Relaxed structures from a DFT study of S on C's site at the Si core of the basal 90° Shockley partial in SiC (P63mc)

They can include metastable forms and reference structures, such as a clean host or a free molecule. Learned potentials proposed many of the starting structures, and made any amorphous part.

The defect in the dipole's cell (C447SSi448), relaxed in r2SCAN:
896
Lattice="19.5527 -20.1928 -1.5565 17.7566 20.1928 1.5522 0 0 12.3107" pbc="T T T"
Si 8.975 -2.387 -0.185
Si 30.208 -7.228 -0.059
C 8.89 -5.504 -0.063
C 17.586 -17.96 -0.013
Si 19.378 -17.338 -0.009
C 19.458 -15.446 -0.01
Si 15.942 -14.788 -0.011
Si 21.247 -14.821 -0.011
C 15.971 -12.9 -0.011
C 21.285 -12.92 -0.013
Si 14.207 -12.27 -0.012
Si 19.515 -12.285 -0.012
Si 24.855 -12.312 -0.02
C 14.204 -10.399 -0.013
C 19.521 -10.394 -0.012
C 24.865 -10.403 -0.013
Si 12.429 -9.787 -0.014
Si 17.743 -9.763 -0.011
Si 23.087 -9.756 -0.013
Si 28.428 -9.783 -0.006
C 12.411 -7.915 -0.019
C 17.719 -7.871 -0.01
C 28.427 -7.884 0.027
C 23.076 -7.845 -0.01
Si 8.883 -7.352 -0.035
Si 14.17 -7.281 -0.012
Si 19.489 -7.241 -0.009
Si 24.868 -7.207 -0.018
C 14.128 -5.405 -0.009
C 19.432 -5.35 -0.007
C 24.816 -5.287 0.001
C 30.313 -5.311 0.046
Si 10.645 -4.887 -0.02
Si 5.411 -4.812 -0.022
Si 15.872 -4.748 -0.007
Si 21.196 -4.707 -0.008
Si 32.091 -4.704 0.001
Si 26.6 -4.625 0.023
C 10.653 -3.057 -0.009
C 5.494 -2.926 -0.019
C 15.771 -2.857 0.001
C 21.076 -2.809 -0.009
C 32.205 -2.781 -0.007
Si 13.986 -2.254 0.003
Si 3.795 -2.238 0.01
Si 19.256 -2.197 -0.005
Si 24.582 -2.105 0.03
C 13.782 -0.368 0.027
C 19.048 -0.311 -0.002
C 36.02 -0.3 -0.006
C 26.513 -2.669 0.117
C 4.059 -0.346 0.071
Si 5.936 0.243 0.122
Si 11.989 0.228 0.07
Si 30.512 -2.036 0.153
Si 27.147 0.558 0.383
Si 9.406 0.203 1.201
C 8.074 -3.028 1.362
Si 25.06 0.544 1.41
C 8.968 2.092 1.412
C 20.236 -17.978 1.533
C 22.121 -15.466 1.529
C 16.808 -15.428 1.527
Si 23.922 -14.852 1.522
Si 18.588 -14.804 1.527
C 13.325 -12.877 1.528
C 18.624 -12.91 1.526
C 23.954 -12.941 1.521
Si 16.858 -12.277 1.526
Si 22.181 -12.294 1.525
C 11.549 -10.407 1.526
C 16.86 -10.395 1.526
C 22.191 -10.394 1.527
C 27.535 -10.431 1.53
Si 9.772 -9.805 1.523
Si 15.085 -9.773 1.527
Si 20.41 -9.761 1.528
Si 25.762 -9.76 1.525
C 9.764 -7.941 1.511
C 15.062 -7.892 1.525
C 20.389 -7.861 1.529
C 25.759 -7.833 1.532
Si 11.529 -7.324 1.525
Si 16.823 -7.255 1.529
Si 22.168 -7.227 1.528
Si 27.55 -7.203 1.533
C 6.259 -5.456 1.515
C 11.508 -5.464 1.529
C 16.77 -5.37 1.532
C 22.111 -5.33 1.533
C 27.56 -5.259 1.538
Si 8.031 -4.877 1.457
Si 13.241 -4.786 1.529
Si 18.523 -4.726 1.532
Si 23.884 -4.683 1.536
Si 29.399 -4.664 1.534
C 2.895 -2.871 1.541
C 13.166 -2.897 1.541
C 18.407 -2.832 1.535
C 23.751 -2.781 1.548
Si 6.376 -2.358 1.525
Si 11.395 -2.311 1.526
Si 16.605 -2.216 1.542
Si 21.919 -2.173 1.539
Si 33.156 -2.169 1.546
C 21.679 -0.289 1.534
C 33.379 -0.274 1.507
Si 19.881 0.331 1.542
Si 35.179 0.342 1.528
Si 29.931 0.427 1.539
C 14.38 2.176 1.55
C 19.718 2.223 1.543
Si 5.185 2.796 1.544
Si 10.752 2.755 1.515
Si 16.15 2.821 1.546
Si 21.459 2.871 1.542
Si 31.863 2.907 1.546
C 5.249 4.695 1.535
C 10.688 4.654 1.53
C 16.066 4.71 1.543
C 21.392 4.754 1.546
C 31.922 4.788 1.543
Si 7.058 5.304 1.508
Si 12.469 5.312 1.539
Si 17.835 5.356 1.543
Si 28.424 5.464 1.547
C 7.077 7.222 1.527
C 12.445 7.218 1.541
C 17.798 7.25 1.543
C 23.116 7.287 1.548
C 28.425 7.326 1.542
Si 10.655 7.847 1.538
Si 16.012 7.868 1.542
Si 21.339 7.891 1.545
Si 26.649 7.92 1.548
C 10.659 9.757 1.543
C 16.009 9.762 1.543
C 21.329 9.767 1.542
C 26.643 9.779 1.538
Si 14.228 10.396 1.542
Si 19.557 10.397 1.543
Si 24.867 10.386 1.54
C 14.257 12.305 1.547
C 19.574 12.287 1.544
C 24.866 12.252 1.535
Si 16.041 12.927 1.547
Si 21.348 12.899 1.542
C 16.102 14.824 1.548
C 21.393 14.781 1.542
Si 17.897 15.448 1.548
C 29.459 -2.748 1.551
Si 27.655 -2.072 1.614
C 11.155 -0.423 1.592
C 1.351 -0.316 1.551
C 16.387 -0.331 1.559
Si 3.158 0.303 1.567
Si 14.566 0.284 1.583
C 3.356 2.194 1.551
C 30.083 2.307 1.561
C 24.903 2.395 1.552
Si 26.655 3.002 1.604
C 26.662 4.854 1.574
Si 23.141 5.411 1.553
C 18.014 17.347 1.555
Si 16.27 17.996 1.552
C 28.16 -0.222 1.728
C 6.748 -0.524 1.758
C 8.279 -0.529 2.472
Si 8.81 -2.358 2.905
Si 8.883 -7.339 3.045
C 8.879 -5.479 3.019
Si 10.618 -4.831 3.049
Si 24.674 -2.117 3.047
C 24.401 -0.233 3.003
C 30.826 -0.24 3.017
Si 7.943 2.717 2.971
C 7.954 4.637 3.026
C 17.579 -17.961 3.065
Si 19.372 -17.338 3.069
C 19.454 -15.446 3.067
Si 15.952 -14.776 3.067
Si 21.244 -14.821 3.066
C 15.977 -12.893 3.067
C 21.282 -12.919 3.064
Si 14.209 -12.272 3.068
Si 19.513 -12.285 3.066
Si 24.856 -12.314 3.058
C 14.206 -10.401 3.066
C 19.52 -10.394 3.067
C 24.866 -10.401 3.064
Si 12.432 -9.792 3.064
Si 17.742 -9.765 3.067
Si 23.086 -9.756 3.066
Si 28.432 -9.767 3.063
C 12.417 -7.925 3.059
C 17.718 -7.873 3.068
C 23.074 -7.844 3.069
C 28.442 -7.833 3.076
Si 14.172 -7.282 3.063
Si 19.487 -7.241 3.068
Si 24.859 -7.201 3.067
Si 30.24 -7.219 3.065
C 14.131 -5.406 3.064
C 19.43 -5.352 3.071
C 24.831 -5.286 3.069
C 30.268 -5.291 3.087
Si 5.412 -4.818 3.064
Si 15.871 -4.746 3.07
Si 21.194 -4.709 3.071
Si 32.093 -4.705 3.072
Si 26.624 -4.622 3.073
C 5.501 -2.941 3.072
C 10.576 -2.937 3.056
C 15.766 -2.853 3.078
C 21.068 -2.815 3.074
C 32.191 -2.799 3.079
C 26.571 -2.682 3.078
Si 3.791 -2.248 3.08
Si 13.977 -2.248 3.085
Si 19.254 -2.199 3.076
Si 30.421 -2.106 3.094
C 13.696 -0.367 3.14
C 3.977 -0.35 3.109
C 19.038 -0.314 3.074
C 36.012 -0.3 3.077
Si 5.77 0.24 3.145
Si 0.514 0.323 3.094
Si 17.24 0.312 3.086
Si 22.542 0.364 3.051
Si 32.574 0.369 3.054
C 6.07 2.129 3.067
C 11.661 2.117 3.086
C 17.066 2.204 3.082
C 22.349 2.25 3.082
C 32.713 2.262 3.077
C 27.524 2.386 3.149
Si 2.493 2.832 3.092
Si 13.451 2.781 3.09
Si 18.819 2.845 3.08
Si 24.063 2.936 3.103
Si 34.491 2.877 3.077
Si 29.273 3.013 3.095
C 13.377 4.678 3.081
C 18.738 4.731 3.081
C 24.027 4.806 3.102
C 29.298 4.861 3.083
Si 9.759 5.275 3.065
Si 15.155 5.334 3.082
Si 20.496 5.377 3.083
Si 31.07 5.444 3.082
Si 25.778 5.451 3.108
C 9.758 7.199 3.076
C 15.123 7.235 3.082
C 20.462 7.264 3.083
C 25.768 7.316 3.091
Si 7.976 7.851 3.073
Si 13.333 7.856 3.081
Si 18.681 7.879 3.082
Si 23.991 7.908 3.086
Si 29.31 7.924 3.082
C 13.335 9.759 3.083
C 18.673 9.766 3.082
C 23.983 9.773 3.08
Si 11.554 10.414 3.083
Si 16.898 10.398 3.082
Si 22.21 10.393 3.081
C 11.571 12.322 3.082
C 16.922 12.297 3.084
C 22.218 12.272 3.08
Si 13.36 12.939 3.082
Si 18.701 12.917 3.084
Si 23.991 12.87 3.073
C 13.428 14.847 3.09
C 18.759 14.808 3.086
Si 20.543 15.427 3.084
Si 15.232 15.458 3.09
C 15.35 17.363 3.092
Si 18.92 17.98 3.095
Si 11.819 0.219 3.187
Si 27.874 0.575 3.444
Si 8.341 0.212 4.293
C 8.06 -3.008 4.496
Si 29.972 0.553 4.47
C 8.797 2.078 4.502
C 20.235 -17.976 4.606
C 22.12 -15.464 4.603
C 16.806 -15.43 4.606
Si 18.587 -14.806 4.607
Si 23.921 -14.85 4.596
C 13.322 -12.884 4.606
C 18.623 -12.91 4.606
C 23.952 -12.94 4.596
Si 16.858 -12.277 4.606
Si 22.18 -12.294 4.602
C 11.549 -10.407 4.603
C 16.859 -10.395 4.606
C 22.19 -10.394 4.604
C 27.537 -10.415 4.599
Si 9.773 -9.805 4.598
Si 15.084 -9.772 4.605
Si 20.41 -9.759 4.605
Si 25.761 -9.755 4.603
C 9.765 -7.944 4.584
C 15.061 -7.889 4.604
C 20.391 -7.858 4.607
C 25.761 -7.829 4.608
Si 11.528 -7.321 4.589
Si 16.822 -7.255 4.606
Si 22.169 -7.223 4.607
Si 27.549 -7.183 4.613
C 6.259 -5.462 4.597
C 11.507 -5.458 4.582
C 16.768 -5.371 4.609
C 22.123 -5.323 4.609
C 27.536 -5.242 4.625
Si 8.022 -4.868 4.556
Si 13.247 -4.798 4.603
Si 18.521 -4.726 4.61
Si 23.903 -4.67 4.607
Si 29.344 -4.621 4.608
C 2.9 -2.866 4.621
C 13.18 -2.919 4.613
C 18.403 -2.834 4.613
C 23.805 -2.763 4.599
C 29.337 -2.63 4.602
Si 11.414 -2.365 4.626
Si 6.38 -2.299 4.608
Si 16.605 -2.217 4.617
Si 21.941 -2.172 4.603
Si 33.142 -2.173 4.608
C 1.368 -0.316 4.641
C 16.399 -0.332 4.624
C 21.686 -0.291 4.581
C 33.37 -0.278 4.606
Si 14.591 0.286 4.64
Si 19.883 0.33 4.602
Si 35.17 0.341 4.617
Si 25.112 0.393 4.6
C 3.371 2.188 4.634
C 14.395 2.178 4.623
C 19.715 2.222 4.617
C 24.954 2.29 4.633
C 30.14 2.401 4.621
Si 10.683 2.683 4.598
Si 5.205 2.781 4.627
Si 16.157 2.825 4.621
Si 21.456 2.869 4.618
Si 31.893 2.945 4.617
C 10.655 4.615 4.61
C 5.256 4.684 4.615
C 16.07 4.713 4.62
C 21.39 4.754 4.621
C 26.66 4.839 4.65
C 31.941 4.815 4.618
Si 7.064 5.29 4.589
Si 12.451 5.294 4.616
Si 17.837 5.358 4.62
Si 23.136 5.421 4.628
Si 28.423 5.457 4.631
C 7.078 7.212 4.607
C 12.435 7.211 4.618
C 17.799 7.252 4.621
C 23.113 7.294 4.624
C 28.424 7.322 4.623
Si 10.651 7.85 4.614
Si 16.012 7.87 4.62
Si 21.337 7.893 4.622
Si 26.649 7.919 4.627
C 10.657 9.764 4.62
C 16.008 9.764 4.621
C 21.328 9.769 4.62
C 26.643 9.778 4.616
Si 14.229 10.401 4.62
Si 19.556 10.397 4.621
Si 24.868 10.388 4.617
C 14.255 12.309 4.623
C 19.574 12.287 4.622
C 24.868 12.257 4.612
Si 16.042 12.927 4.623
Si 21.348 12.898 4.62
C 16.106 14.824 4.627
C 21.393 14.779 4.621
Si 17.899 15.449 4.627
C 18.015 17.349 4.633
Si 16.27 17.995 4.633
Si 27.376 -2.061 4.673
C 6.596 -0.404 4.687
Si 3.187 0.298 4.667
Si 26.663 2.98 4.676
C 11.024 -0.536 4.836
C 26.892 -0.226 4.798
C 9.483 -0.556 5.513
Si 8.975 -2.387 5.97
C 17.585 -17.96 6.14
Si 19.378 -17.338 6.145
C 19.457 -15.446 6.145
Si 15.942 -14.788 6.144
Si 21.247 -14.821 6.144
C 15.971 -12.9 6.144
C 21.284 -12.92 6.142
Si 14.206 -12.27 6.144
Si 19.514 -12.285 6.143
Si 24.854 -12.312 6.135
C 14.204 -10.399 6.143
C 19.52 -10.394 6.144
C 24.864 -10.4 6.14
Si 12.429 -9.787 6.141
Si 17.743 -9.763 6.144
Si 23.085 -9.756 6.143
Si 28.432 -9.768 6.14
C 12.411 -7.915 6.136
C 17.719 -7.871 6.145
C 23.074 -7.844 6.145
C 28.442 -7.834 6.144
Si 8.883 -7.352 6.12
Si 14.17 -7.281 6.143
Si 19.489 -7.24 6.146
Si 24.858 -7.2 6.148
Si 30.24 -7.218 6.148
C 8.89 -5.504 6.092
C 14.128 -5.405 6.146
C 19.432 -5.35 6.147
C 30.266 -5.29 6.131
Si 10.645 -4.887 6.136
Si 5.412 -4.812 6.134
Si 15.872 -4.748 6.149
Si 21.196 -4.707 6.146
Si 32.087 -4.697 6.145
C 10.653 -3.057 6.146
C 5.495 -2.926 6.136
C 21.075 -2.81 6.141
C 32.172 -2.779 6.137
Si 19.256 -2.197 6.148
Si 30.383 -2.101 6.098
C 24.228 -0.256 6.104
C 36.022 -0.302 6.147
C 30.647 -0.206 6.073
Si 22.481 0.354 6.129
Si 32.508 0.38 6.12
C 11.688 2.118 6.141
Si 7.955 2.72 6.09
C 7.959 4.639 6.125
Si 9.759 5.279 6.144
Si 7.977 7.858 6.146
C 24.829 -5.283 6.153
Si 26.621 -4.621 6.189
C 15.77 -2.857 6.156
C 26.563 -2.679 6.246
Si 13.986 -2.254 6.158
Si 3.796 -2.238 6.166
Si 24.633 -2.113 6.165
C 13.782 -0.368 6.182
C 4.06 -0.346 6.226
C 19.047 -0.312 6.152
Si 11.989 0.228 6.226
Si 0.51 0.325 6.166
Si 17.234 0.311 6.165
C 6.101 2.138 6.183
C 17.064 2.203 6.162
C 22.341 2.25 6.152
C 32.701 2.264 6.154
C 27.512 2.361 6.228
Si 2.49 2.835 6.166
Si 13.463 2.793 6.153
Si 18.819 2.843 6.158
Si 24.059 2.939 6.155
Si 34.487 2.874 6.157
Si 29.264 2.962 6.172
C 13.381 4.685 6.155
C 18.738 4.73 6.159
C 24.025 4.807 6.159
C 29.291 4.83 6.167
Si 15.158 5.338 6.156
Si 20.496 5.376 6.16
Si 25.779 5.448 6.181
Si 31.063 5.433 6.159
C 9.758 7.204 6.152
C 15.123 7.238 6.158
C 20.462 7.264 6.16
C 25.768 7.313 6.168
Si 13.332 7.857 6.156
Si 18.681 7.879 6.16
Si 23.992 7.907 6.163
Si 29.31 7.925 6.16
C 13.334 9.761 6.158
C 18.673 9.765 6.16
C 23.983 9.772 6.157
Si 11.554 10.411 6.158
Si 16.898 10.398 6.16
Si 22.21 10.392 6.158
C 11.575 12.329 6.163
C 16.923 12.296 6.162
C 22.218 12.271 6.158
Si 13.37 12.942 6.164
Si 18.702 12.917 6.161
Si 23.992 12.867 6.152
C 13.424 14.848 6.167
C 18.761 14.808 6.163
Si 20.545 15.43 6.163
Si 15.232 15.462 6.165
C 15.345 17.365 6.169
Si 18.925 17.98 6.174
Si 5.936 0.243 6.277
Si 27.164 0.546 6.527
Si 9.406 0.203 7.357
C 8.074 -3.029 7.518
Si 8.031 -4.877 7.612
C 33.378 -0.273 7.65
Si 25.067 0.541 7.56
C 8.968 2.092 7.568
C 20.236 -17.978 7.688
C 22.122 -15.465 7.684
C 16.81 -15.425 7.682
Si 23.923 -14.851 7.676
Si 18.589 -14.803 7.682
C 13.325 -12.879 7.683
C 18.624 -12.908 7.682
C 23.954 -12.941 7.676
Si 16.858 -12.277 7.682
Si 22.181 -12.294 7.68
C 11.549 -10.408 7.682
C 16.86 -10.395 7.682
C 22.191 -10.394 7.682
C 27.535 -10.432 7.67
Si 9.772 -9.805 7.679
Si 15.085 -9.774 7.682
Si 20.41 -9.76 7.683
Si 25.762 -9.76 7.68
C 9.765 -7.941 7.666
C 15.062 -7.892 7.681
C 20.39 -7.861 7.684
C 25.759 -7.833 7.682
Si 11.529 -7.324 7.681
Si 16.823 -7.255 7.684
Si 22.168 -7.227 7.686
Si 27.55 -7.204 7.691
C 6.259 -5.456 7.671
C 11.508 -5.464 7.684
C 16.77 -5.37 7.687
C 22.112 -5.33 7.685
C 27.561 -5.259 7.711
Si 13.241 -4.786 7.684
Si 18.523 -4.726 7.687
Si 23.885 -4.682 7.688
Si 29.401 -4.663 7.686
C 2.895 -2.871 7.696
C 13.166 -2.897 7.697
C 18.407 -2.832 7.689
C 23.753 -2.781 7.68
C 29.461 -2.747 7.664
Si 6.376 -2.358 7.681
Si 11.395 -2.311 7.681
Si 16.605 -2.216 7.696
Si 21.92 -2.173 7.683
Si 33.16 -2.168 7.66
C 11.155 -0.423 7.747
C 1.351 -0.316 7.705
C 16.387 -0.331 7.713
C 21.68 -0.29 7.682
Si 3.158 0.303 7.722
Si 14.566 0.284 7.738
Si 19.882 0.331 7.693
Si 35.179 0.343 7.676
Si 29.926 0.43 7.659
C 3.356 2.194 7.706
C 14.38 2.176 7.705
C 19.718 2.223 7.696
C 30.083 2.309 7.709
C 24.907 2.393 7.709
Si 5.185 2.796 7.699
Si 10.752 2.755 7.67
Si 16.149 2.822 7.7
Si 21.46 2.87 7.693
Si 31.863 2.908 7.696
C 5.249 4.694 7.69
C 10.688 4.655 7.685
C 16.066 4.711 7.697
C 21.392 4.753 7.699
C 31.922 4.788 7.697
C 26.663 4.851 7.73
Si 7.057 5.303 7.662
Si 12.468 5.314 7.694
Si 17.834 5.356 7.697
Si 23.141 5.411 7.705
Si 28.424 5.464 7.704
C 7.075 7.22 7.678
C 12.444 7.222 7.695
C 17.797 7.251 7.698
C 23.116 7.287 7.702
C 28.425 7.326 7.699
Si 10.653 7.85 7.692
Si 16.011 7.869 7.698
Si 21.339 7.891 7.699
Si 26.649 7.92 7.703
C 10.657 9.764 7.695
C 16.008 9.763 7.699
C 21.329 9.767 7.697
C 26.643 9.779 7.693
Si 14.228 10.399 7.699
Si 19.557 10.397 7.698
Si 24.867 10.386 7.695
C 14.255 12.306 7.701
C 19.575 12.287 7.699
C 24.866 12.252 7.69
Si 16.042 12.926 7.701
Si 21.349 12.899 7.697
C 16.106 14.822 7.701
C 21.393 14.781 7.698
Si 17.9 15.448 7.703
C 18.017 17.346 7.708
Si 16.274 17.995 7.703
Si 27.655 -2.075 7.753
Si 26.658 2.997 7.759
C 6.748 -0.524 7.913
C 28.163 -0.225 7.894
C 8.279 -0.529 8.627
Si 30.557 -2.034 9.029
Si 8.81 -2.358 9.061
C 30.847 -0.204 9.141
Si 7.943 2.717 9.126
C 17.582 -17.957 9.22
Si 19.375 -17.336 9.224
C 19.456 -15.444 9.222
Si 15.952 -14.776 9.222
Si 21.245 -14.82 9.221
C 15.977 -12.894 9.222
C 21.283 -12.919 9.219
Si 14.209 -12.273 9.223
Si 19.514 -12.284 9.221
Si 24.857 -12.313 9.212
C 14.206 -10.402 9.222
C 19.52 -10.394 9.222
C 24.867 -10.404 9.218
Si 12.432 -9.792 9.219
Si 17.743 -9.765 9.222
Si 23.088 -9.756 9.221
Si 28.427 -9.783 9.209
C 12.418 -7.925 9.215
C 17.718 -7.873 9.223
C 28.426 -7.885 9.193
C 23.076 -7.845 9.223
Si 8.883 -7.339 9.2
Si 14.172 -7.282 9.218
Si 19.488 -7.241 9.224
Si 24.869 -7.208 9.233
C 8.879 -5.48 9.175
C 14.131 -5.406 9.219
C 19.43 -5.351 9.226
C 24.82 -5.289 9.222
C 30.315 -5.308 9.173
Si 5.412 -4.818 9.22
Si 10.618 -4.831 9.204
Si 15.872 -4.746 9.226
Si 21.194 -4.709 9.225
Si 32.097 -4.71 9.216
Si 26.605 -4.626 9.24
C 5.5 -2.941 9.228
C 10.576 -2.937 9.211
C 15.767 -2.853 9.233
C 21.07 -2.814 9.224
C 32.227 -2.797 9.221
C 26.523 -2.669 9.21
Si 3.79 -2.248 9.235
Si 13.977 -2.248 9.24
Si 19.254 -2.198 9.229
Si 24.628 -2.109 9.182
C 19.038 -0.314 9.227
C 36.01 -0.298 9.229
C 24.382 -0.225 9.155
Si 0.514 0.324 9.248
Si 17.24 0.312 9.24
Si 22.53 0.369 9.201
Si 32.595 0.39 9.198
C 6.07 2.129 9.222
C 11.662 2.117 9.241
C 17.066 2.204 9.237
C 22.344 2.254 9.235
C 32.72 2.272 9.229
Si 2.493 2.832 9.247
Si 13.451 2.781 9.244
Si 18.818 2.846 9.233
Si 34.496 2.882 9.231
Si 29.277 3.006 9.25
C 7.954 4.637 9.18
C 13.377 4.678 9.235
C 18.738 4.732 9.235
C 29.299 4.855 9.24
Si 9.759 5.275 9.219
Si 15.155 5.334 9.237
Si 20.495 5.377 9.237
Si 31.071 5.443 9.237
C 9.758 7.199 9.229
C 15.123 7.235 9.237
C 20.462 7.265 9.237
C 25.768 7.316 9.246
Si 7.976 7.851 9.22
Si 13.333 7.857 9.237
Si 18.681 7.879 9.237
Si 23.991 7.908 9.241
Si 29.31 7.923 9.238
C 13.335 9.759 9.238
C 18.673 9.766 9.237
C 23.983 9.773 9.235
Si 11.554 10.414 9.235
Si 16.898 10.398 9.238
Si 22.21 10.392 9.236
C 11.571 12.323 9.243
C 16.922 12.297 9.239
C 22.218 12.272 9.235
Si 13.359 12.939 9.241
Si 18.701 12.917 9.239
Si 23.991 12.869 9.229
C 13.428 14.848 9.235
C 18.759 14.808 9.242
Si 20.543 15.427 9.24
Si 15.233 15.458 9.239
C 15.351 17.363 9.238
Si 18.92 17.98 9.249
Si 30.208 -7.227 9.273
C 13.697 -0.367 9.295
C 3.977 -0.35 9.265
Si 5.77 0.24 9.301
Si 11.819 0.219 9.342
C 27.526 2.38 9.308
Si 24.056 2.944 9.252
C 24.025 4.811 9.254
Si 25.778 5.452 9.262
Si 27.87 0.57 9.598
Si 8.341 0.213 10.448
Si 29.977 0.531 10.633
C 9.766 -7.944 10.739
Si 11.528 -7.321 10.744
C 11.507 -5.458 10.737
Si 8.022 -4.868 10.711
C 8.06 -3.008 10.651
S 29.278 -2.569 10.746
C 21.679 -0.288 10.736
C 8.796 2.078 10.657
Si 7.065 5.291 10.743
C 20.235 -17.976 10.762
C 22.121 -15.463 10.758
C 16.808 -15.427 10.761
Si 18.589 -14.804 10.762
Si 23.922 -14.849 10.752
C 13.322 -12.886 10.762
C 18.624 -12.909 10.761
C 23.954 -12.94 10.752
Si 16.859 -12.277 10.762
Si 22.181 -12.294 10.757
C 11.549 -10.408 10.758
C 16.86 -10.395 10.762
C 22.191 -10.394 10.759
C 27.538 -10.424 10.754
Si 9.773 -9.806 10.754
Si 15.085 -9.772 10.76
Si 20.411 -9.76 10.761
Si 25.762 -9.752 10.758
C 15.061 -7.889 10.759
C 20.391 -7.859 10.762
C 25.772 -7.842 10.763
Si 16.823 -7.255 10.761
Si 22.171 -7.225 10.762
Si 27.622 -7.192 10.768
C 6.259 -5.462 10.752
C 16.769 -5.37 10.764
C 22.119 -5.324 10.764
Si 29.339 -5.332 10.765
C 27.462 -5.249 10.784
Si 13.247 -4.798 10.758
Si 18.523 -4.726 10.765
Si 23.899 -4.674 10.763
C 2.897 -2.865 10.776
C 13.181 -2.918 10.768
C 18.406 -2.833 10.768
C 23.792 -2.761 10.755
Si 11.415 -2.365 10.781
Si 6.38 -2.299 10.764
Si 16.606 -2.217 10.772
Si 21.93 -2.169 10.758
Si 33.155 -2.155 10.763
Si 27.066 -1.972 10.833
C 6.596 -0.404 10.843
C 1.366 -0.316 10.796
C 16.401 -0.331 10.779
C 33.372 -0.264 10.761
Si 3.186 0.299 10.822
Si 14.591 0.286 10.795
Si 19.879 0.331 10.757
Si 35.176 0.346 10.772
Si 25.062 0.43 10.753
C 3.371 2.188 10.789
C 14.396 2.178 10.778
C 19.713 2.223 10.772
C 24.939 2.311 10.787
C 30.144 2.383 10.776
Si 10.683 2.682 10.754
Si 5.205 2.782 10.782
Si 16.157 2.824 10.776
Si 21.452 2.872 10.773
Si 31.897 2.943 10.773
Si 26.66 2.982 10.831
C 10.655 4.614 10.765
C 5.256 4.685 10.77
C 16.071 4.712 10.774
C 21.389 4.755 10.776
C 26.659 4.84 10.804
C 31.941 4.813 10.774
Si 12.452 5.292 10.771
Si 17.837 5.357 10.775
Si 23.134 5.424 10.782
Si 28.423 5.454 10.787
C 7.08 7.214 10.758
C 12.437 7.207 10.772
C 17.8 7.251 10.776
C 23.112 7.295 10.779
C 28.424 7.32 10.779
Si 10.652 7.848 10.769
Si 16.013 7.869 10.775
Si 21.336 7.894 10.777
Si 26.649 7.919 10.782
C 10.659 9.758 10.771
C 16.009 9.763 10.776
C 21.327 9.769 10.775
C 26.643 9.777 10.771
Si 14.229 10.398 10.777
Si 19.556 10.397 10.776
Si 24.868 10.387 10.772
C 14.257 12.308 10.777
C 19.573 12.287 10.777
C 24.868 12.256 10.767
Si 16.041 12.928 10.777
Si 21.347 12.898 10.775
C 16.102 14.826 10.781
C 21.392 14.779 10.776
Si 17.897 15.45 10.782
C 18.013 17.35 10.787
Si 16.268 17.997 10.784
C 26.83 -0.169 10.95
C 11.024 -0.536 10.991
C 9.483 -0.556 11.668
Si 7.954 2.721 12.245
C 24.21 -0.247 12.264
C 30.685 -0.18 12.261
Si 0.509 0.325 12.322
Si 17.234 0.312 12.322
Si 22.466 0.36 12.289
Si 32.531 0.397 12.289
C 6.101 2.139 12.338
C 11.688 2.118 12.297
C 17.064 2.203 12.318
C 22.335 2.254 12.309
C 32.709 2.272 12.313
Si 2.49 2.836 12.322
Si 13.463 2.792 12.308
Si 18.818 2.843 12.315
Si 24.051 2.948 12.314
Si 34.492 2.879 12.314
Si 29.266 2.954 12.33
C 7.958 4.64 12.28
C 13.382 4.684 12.311
C 18.738 4.73 12.315
C 24.022 4.813 12.316
C 29.292 4.824 12.322
Si 9.759 5.279 12.299
Si 15.159 5.335 12.312
Si 20.496 5.376 12.316
Si 25.777 5.45 12.337
Si 31.063 5.431 12.315
C 9.759 7.201 12.307
C 15.127 7.233 12.313
C 20.462 7.264 12.316
C 25.767 7.314 12.322
Si 13.337 7.849 12.311
Si 7.978 7.857 12.301
Si 18.681 7.879 12.315
Si 23.991 7.907 12.318
Si 29.31 7.925 12.315
C 13.341 9.746 12.313
C 18.673 9.765 12.315
C 23.983 9.773 12.312
Si 11.562 10.396 12.313
Si 16.898 10.398 12.315
Si 22.21 10.392 12.314
C 11.607 12.29 12.318
C 16.921 12.297 12.317
C 22.218 12.271 12.313
Si 13.369 12.934 12.319
Si 18.701 12.918 12.316
Si 23.992 12.867 12.308
C 18.759 14.809 12.319
C 13.42 14.852 12.322
Si 20.543 15.43 12.318
Si 15.229 15.464 12.321
C 15.346 17.369 12.324
Si 18.922 17.981 12.33
C 27.508 2.363 12.382
